Relaxed structures: Fm-3m Pt(110) on P4/mcc NbTe4(100)

12 cells of Pt(110) on 3 of NbTe4(100), with [1-1-1] along [001]; the film is strained by +1.9% and +1.1% in the plane and −1.5% along its normal. The learned potential PET-MAD placed the film on the substrate, for up to three pairs of terminations. DFT then relaxed up to 6 Å on each side of the interface, with the rest of the substrate held and the rest of the film rigid, and the same atoms of each slab alone.

The interface (Nb12Pt108Te48), relaxed in r2SCAN+rVV10:
168
Lattice="0 6.8945 0 -19.6489 0 0 0 0 36" pbc="T T F"
Te -19.015 3.455 6.576
Te -12.465 3.455 6.576
Te -5.915 3.455 6.576
Te -13.739 6.892 6.576
Te -7.19 6.892 6.576
Te -0.64 6.892 6.576
Te -17.587 -0.001 7.659
Te -11.037 -0.001 7.659
Te -4.488 -0.001 7.659
Te -15.165 3.453 7.658
Te -8.615 3.453 7.658
Te -2.065 3.453 7.658
Nb -13.1 1.731 8.786
Nb -6.55 1.731 8.786
Nb -0.001 1.731 8.786
Nb -13.101 5.178 8.789
Nb -6.551 5.178 8.789
Nb -0.001 5.178 8.789
Te -15.247 0.003 9.655
Te -8.698 0.003 9.655
Te -2.148 0.003 9.655
Te -17.501 3.452 9.651
Te -10.951 3.452 9.651
Te -4.401 3.452 9.651
Te -18.619 0.003 10.895
Te -12.069 0.003 10.895
Te -5.519 0.003 10.895
Te -14.132 3.447 10.895
Te -7.583 3.447 10.895
Te -1.033 3.447 10.895
Te -1.015 0.108 12.96
Te -7.457 0.16 13.149
Te -18.715 3.563 13.054
Te -5.605 3.58 13.068
Te -13.927 6.395 13.291
Te -12.276 2.931 13.377
Te -17.576 0.118 14.182
Te -4.504 0.168 14.332
Te -2.051 3.599 14.257
Te -8.62 3.541 14.397
Te -15.02 2.963 14.481
Te -11.045 6.455 14.47
Nb -0.066 1.753 15.108
Nb -0.024 5.409 15.109
Nb -6.543 5.287 15.203
Nb -6.489 1.952 15.289
Nb -13.158 1.122 15.515
Nb -13.012 4.692 15.53
Te -4.387 3.72 16.142
Te -2.147 0.129 16.201
Te -8.53 0.141 16.278
Te -17.829 3.593 16.279
Te -15.27 6.125 16.29
Te -10.999 2.934 16.544
Te -18.742 0.198 17.242
Te -7.334 3.807 17.619
Te -5.201 0.769 17.765
Te -14.814 2.09 17.767
Te -1.293 3.374 17.766
Te -12.078 6.184 17.808
Pt -9.679 6.346 18.509
Pt -12.225 1.787 18.579
Pt -13.712 4.18 18.572
Pt -7.591 1.336 18.683
Pt -3.845 3.413 18.744
Pt -9.596 3.705 18.71
Pt -2.356 1.05 18.785
Pt -5.647 5.41 18.808
Pt -17.098 1.297 18.935
Pt -18.578 3.548 18.854
Pt -0.668 5.807 18.854
Pt -15.618 5.938 18.878
Pt -19.548 1.198 20.25
Pt -9.869 1.453 20.242
Pt -16.245 3.624 20.219
Pt -3.191 5.76 20.182
Pt -4.815 1.182 20.284
Pt -14.595 1.333 20.253
Pt -6.474 3.384 20.278
Pt -1.515 3.496 20.345
Pt -17.921 5.839 20.306
Pt -7.916 5.869 20.313
Pt -12.929 6.033 20.301
Pt -11.543 3.694 20.363
Pt -10.479 5.973 21.508
Pt -7.311 1.223 21.622
Pt -2.359 1.196 21.607
Pt -18.713 3.536 21.615
Pt -3.976 3.491 21.607
Pt -13.889 3.618 21.628
Pt -8.938 3.622 21.564
Pt -5.575 5.771 21.633
Pt -0.734 5.829 21.64
Pt -15.469 5.87 21.622
Pt -17.089 1.262 21.66
Pt -12.204 1.369 21.65
Pt -4.816 1.217 22.974
Pt -19.564 1.251 22.983
Pt -14.651 1.257 22.971
Pt -9.737 1.295 22.973
Pt -6.459 3.515 22.966
Pt -1.54 3.535 23.001
Pt -16.297 3.552 22.992
Pt -11.368 3.636 23.002
Pt -8.101 5.834 22.991
Pt -3.172 5.817 22.974
Pt -17.925 5.851 23.018
Pt -12.997 5.889 22.958
Pt -17.104 1.253 24.371
Pt -12.192 1.253 24.371
Pt -7.28 1.253 24.371
Pt -2.368 1.253 24.371
Pt -18.742 3.551 24.371
Pt -13.83 3.551 24.371
Pt -8.917 3.551 24.371
Pt -4.005 3.551 24.371
Pt -15.467 5.849 24.371
Pt -10.555 5.849 24.371
Pt -5.643 5.849 24.371
Pt -0.73 5.849 24.371
Pt -19.56 1.254 25.708
Pt -14.648 1.254 25.708
Pt -9.735 1.254 25.708
Pt -4.823 1.254 25.708
Pt -16.285 3.553 25.708
Pt -11.373 3.553 25.708
Pt -6.46 3.553 25.708
Pt -1.548 3.553 25.708
Pt -17.922 5.851 25.708
Pt -13.01 5.851 25.708
Pt -8.098 5.851 25.708
Pt -3.186 5.851 25.708
Pt -17.102 1.257 27.055
Pt -12.19 1.257 27.055
Pt -7.277 1.257 27.055
Pt -2.365 1.257 27.055
Pt -18.739 3.555 27.055
Pt -13.827 3.555 27.055
Pt -8.915 3.555 27.055
Pt -4.002 3.555 27.055
Pt -15.464 5.853 27.055
Pt -10.552 5.853 27.055
Pt -5.64 5.853 27.055
Pt -0.728 5.853 27.055
Pt -19.552 1.26 28.56
Pt -14.64 1.26 28.56
Pt -9.728 1.26 28.56
Pt -4.816 1.26 28.56
Pt -16.277 3.558 28.56
Pt -11.365 3.558 28.56
Pt -6.453 3.558 28.56
Pt -1.541 3.558 28.56
Pt -17.915 5.857 28.56
Pt -13.003 5.857 28.56
Pt -8.09 5.857 28.56
Pt -3.178 5.857 28.56
Pt -17.095 1.261 29.681
Pt -12.183 1.261 29.681
Pt -7.271 1.261 29.681
Pt -2.359 1.261 29.681
Pt -18.733 3.56 29.681
Pt -13.821 3.56 29.681
Pt -8.908 3.56 29.681
Pt -3.996 3.56 29.681
Pt -15.458 5.858 29.681
Pt -10.546 5.858 29.681
Pt -5.634 5.858 29.681
Pt -0.721 5.858 29.681

The strained slab of Fm-3m Pt(110) alone (Pt108), relaxed in r2SCAN+rVV10:
108
Lattice="0 6.8945 0 -19.6489 0 0 0 0 24" pbc="T T F"
Pt -17.034 1.217 6.698
Pt -12.122 1.218 6.698
Pt -7.21 1.217 6.698
Pt -2.298 1.218 6.698
Pt -18.672 3.516 6.698
Pt -13.76 3.516 6.698
Pt -8.847 3.516 6.698
Pt -3.935 3.516 6.698
Pt -15.397 5.813 6.698
Pt -10.485 5.815 6.698
Pt -5.573 5.814 6.698
Pt -0.661 5.815 6.698
Pt -19.492 1.216 7.791
Pt -14.579 1.216 7.791
Pt -9.667 1.217 7.791
Pt -4.755 1.216 7.792
Pt -16.217 3.514 7.791
Pt -11.305 3.515 7.791
Pt -6.392 3.514 7.791
Pt -1.48 3.515 7.791
Pt -17.855 5.812 7.791
Pt -12.942 5.813 7.791
Pt -8.03 5.812 7.791
Pt -3.118 5.813 7.791
Pt -17.04 1.21 9.326
Pt -12.128 1.211 9.326
Pt -7.216 1.21 9.326
Pt -2.304 1.21 9.326
Pt -18.678 3.509 9.326
Pt -13.766 3.509 9.326
Pt -8.853 3.509 9.326
Pt -3.941 3.508 9.326
Pt -15.403 5.807 9.326
Pt -10.491 5.807 9.326
Pt -5.579 5.806 9.326
Pt -0.666 5.807 9.326
Pt -19.498 1.21 10.621
Pt -14.586 1.21 10.621
Pt -9.674 1.21 10.621
Pt -4.761 1.209 10.621
Pt -16.223 3.508 10.621
Pt -11.311 3.508 10.621
Pt -6.399 3.507 10.621
Pt -1.487 3.508 10.621
Pt -17.861 5.806 10.621
Pt -12.948 5.806 10.621
Pt -8.036 5.806 10.621
Pt -3.124 5.806 10.621
Pt -17.043 1.21 12.014
Pt -12.13 1.21 12.014
Pt -7.218 1.21 12.014
Pt -2.306 1.21 12.014
Pt -18.68 3.508 12.014
Pt -13.768 3.508 12.014
Pt -8.856 3.508 12.014
Pt -3.943 3.508 12.014
Pt -15.405 5.806 12.014
Pt -10.493 5.806 12.014
Pt -5.581 5.806 12.014
Pt -0.669 5.806 12.014
Pt -19.498 1.211 13.352
Pt -14.586 1.211 13.352
Pt -9.674 1.211 13.352
Pt -4.761 1.211 13.352
Pt -16.223 3.509 13.352
Pt -11.311 3.509 13.352
Pt -6.399 3.509 13.352
Pt -1.487 3.509 13.352
Pt -17.861 5.807 13.352
Pt -12.948 5.807 13.352
Pt -8.036 5.807 13.352
Pt -3.124 5.807 13.352
Pt -17.04 1.214 14.699
Pt -12.128 1.214 14.699
Pt -7.216 1.214 14.699
Pt -2.303 1.214 14.699
Pt -18.677 3.512 14.699
Pt -13.765 3.512 14.699
Pt -8.853 3.512 14.699
Pt -3.941 3.512 14.699
Pt -15.403 5.81 14.699
Pt -10.49 5.81 14.699
Pt -5.578 5.81 14.699
Pt -0.666 5.81 14.699
Pt -19.491 1.217 16.204
Pt -14.578 1.217 16.204
Pt -9.666 1.217 16.204
Pt -4.754 1.217 16.204
Pt -16.216 3.515 16.204
Pt -11.304 3.515 16.204
Pt -6.391 3.515 16.204
Pt -1.479 3.515 16.204
Pt -17.853 5.813 16.204
Pt -12.941 5.813 16.204
Pt -8.029 5.813 16.204
Pt -3.116 5.813 16.204
Pt -17.034 1.218 17.325
Pt -12.121 1.218 17.325
Pt -7.209 1.218 17.325
Pt -2.297 1.218 17.325
Pt -18.671 3.516 17.325
Pt -13.759 3.516 17.325
Pt -8.847 3.516 17.325
Pt -3.934 3.516 17.325
Pt -15.396 5.814 17.325
Pt -10.484 5.814 17.325
Pt -5.572 5.814 17.325
Pt -0.66 5.814 17.325
